Relaxed point defects in InLiO2 (I41/amd)

Each is one defect in a periodic cell, named by the atoms that it adds and removes. Nearby atoms may have rearranged, and its site needn't be the most stable one. Unless it was free, the lattice is the bulk crystal's, which may come from another functional.

One O vacancy (In20Li20O39), loosely relaxed in r2SCAN:
79
Lattice="-8.6499 4.3249 0 -4.3249 -8.6499 0 4.3249 0 9.323" pbc="T T T"
In -4.325 -4.317 0.005
O -4.329 -6.442 0.055
O -8.639 -2.153 0.149
O -4.334 -2.166 0.139
In 0.005 0.002 0.149
O -8.642 2.117 0.055
O -4.323 2.16 0.114
O -4.319 -4.369 2.205
O -8.601 -4.327 2.178
O -8.656 0.047 2.201
O -4.373 -0.002 2.173
In -4.323 -6.596 2.283
Li -10.611 -4.317 2.266
Li -6.481 -4.329 2.322
Li -2.164 -4.329 2.331
In -4.342 -2.179 2.326
In -8.635 -2.145 2.32
In 0.001 -2.059 2.277
Li -2.362 -0.008 2.326
In -4.324 2.16 2.307
Li -6.493 0 2.351
O -6.488 -6.562 2.465
O -2.151 -6.566 2.463
O -6.485 -2.167 2.477
O -2.176 -2.087 2.451
O -6.485 2.251 2.462
O -4.321 -6.554 4.478
O -8.648 -2.156 4.486
O -4.329 -2.176 4.509
O 0.004 -2.084 4.47
O -4.322 2.164 4.486
Li -8.64 -4.329 4.622
Li -4.326 -4.332 4.582
In -2.154 -2.152 4.64
Li -8.644 -0.002 4.578
In -2.16 -6.501 4.661
In -6.496 -2.167 4.67
Li -4.341 0.012 4.691
In -6.484 2.181 4.659
In -2.158 2.153 4.661
O -6.5 -4.336 4.811
O -2.155 -4.325 4.765
O -6.496 0.01 4.784
O -2.189 0.001 4.807
O 2.213 0.003 4.847
Li 0.009 -0.001 4.956
O -2.155 -2.167 6.83
O -2.175 -6.481 6.856
O -6.482 -2.162 6.851
Li -4.334 -2.168 6.946
O -6.496 2.162 6.853
O -2.146 2.16 6.859
In -6.499 -4.327 7.009
In -2.152 -4.324 6.97
Li 0.007 -2.18 7.045
In -6.496 0.004 6.984
In -2.186 -0.003 6.984
In 2.204 0.002 7.022
Li -4.321 -6.472 7.058
O -4.321 -4.326 7.121
O 0.001 -4.299 7.131
O -4.337 -0.02 7.12
O 0.001 -0.007 7.088
Li -4.328 2.18 7.142
Li 0.009 -6.496 7.155
O -8.637 -4.327 7.256
O -6.449 -4.32 9.196
O -2.159 -4.313 9.168
O -6.49 -0.003 9.181
O -2.161 -0.013 9.161
O 2.128 -0.008 9.19
Li -2.162 -6.491 9.278
In -4.301 -4.316 9.307
Li -6.484 -2.166 9.283
Li -2.165 -2.166 9.299
Li 2.161 -2.154 9.301
In -4.331 -0.01 9.322
In -0.016 -0.004 9.301
Li -2.161 2.174 9.268
